Computed properties of CaReF6 (R-3)

CaReF6 was modelled from ZnReF6 (R-3; itself a constructed crystal) by replacing Zn by Ca.

Structure relaxed by PBEsol in the program GPAW. Also run on that structure: the hybrid HSE06 (VASP). Relaxed separately: r2SCAN (VASP).

Computing times, on virtual CPUs of a shared Intel Xeon server
Method | k-points | One run
PBEsol (GPAW) | 9×9×9 | 3.3 min on 8 CPUs
r2SCAN (VASP) | 9×9×9 | not given
HSE06 (VASP) | 5×5×5 | not given
One run is the wall time to compute the 8-atom cell from scratch, at fixed geometry with those k-points, plus any analysis of its bands, orbitals and charges, which differs between methods.

Spin-orbit coupling is left out of the properties listed below, though the crystal holds Re. The spins were started parallel, and another order may lie lower.

Method | Band gap (eV) | Formation energy (eV/atom) | Spin moment per atom (μB) | Volume per atom (Å³)
PBEsol | 1.56 | −2.744 | 0.38 | 17.59
HSE06 | 4.06 | n/a | 0.37 | n/a
r2SCAN | 2.64 | n/a | 0.38 | 15.51

In PBEsol the valence edge is mainly Re d and F p; the conduction edge is mainly Re d.

The machine-learned potential SevenNet-l3i5 relaxes the crystal into a higher symmetry, or very nearly so.

The crystal is trigonal (R-3). Its primitive cell in extended XYZ format, in Å:
8
Lattice="2.8931 1.6703 4.8527 -2.8931 1.6703 4.8527 0 -3.3407 4.8527" pbc="T T T"
F -0.365 -1.55 6.15
F 0.365 1.55 8.408
F -1.16 1.091 6.15
F 1.16 -1.091 8.408
F 1.525 0.459 6.15
F -1.525 -0.459 8.408
Ca 0 0 0
Re 0 0 7.279

Ca has 6 F at 2.24 Å; Re has 6 F at 1.95 Å.